Relaxed crystal structures

MnFeO2 (C2/m), relaxed in r2SCAN+U:
{"group": "C2/m", "cell": {"a": 5.387, "b": 3.124, "c": 5.399, "beta": 111.46}, "sites": [["Mn", "2a", 0, 0, 0], ["Fe", "2d", 0, 0.5, 0.5], ["O", "4i", 0.2399, 0, 0.7443]]}

ZnFeO2 (C2/m), relaxed in r2SCAN+U:
{"group": "C2/m", "cell": {"a": 5.234, "b": 3.07, "c": 5.317, "beta": 110.68}, "sites": [["Zn", "2a", 0, 0, 0], ["Fe", "2d", 0, 0.5, 0.5], ["O", "4i", 0.2393, 0, 0.7549]]}

MnFeO2 (C2/m), relaxed in r2SCAN+U:
{"group": "C2/m", "cell": {"a": 5.3, "b": 3.175, "c": 5.28, "beta": 106.69}, "sites": [["Mn", "2a", 0, 0, 0], ["Fe", "2d", 0, 0.5, 0.5], ["O", "4i", 0.2645, 0, 0.747]]}

MgFe2O3 (C2), relaxed in r2SCAN+U:
{"group": "C2", "cell": {"a": 5.296, "b": 3.024, "c": 7.502, "beta": 92.13}, "sites": [["Mg", "2a", 0, 0, 0], ["Fe", "4c", 0.1655, 0.4623, 0.6691], ["O", "2b", 0, 0.9122, 0.5], ["O", "4c", 0.1764, 0.5067, 0.157]]}
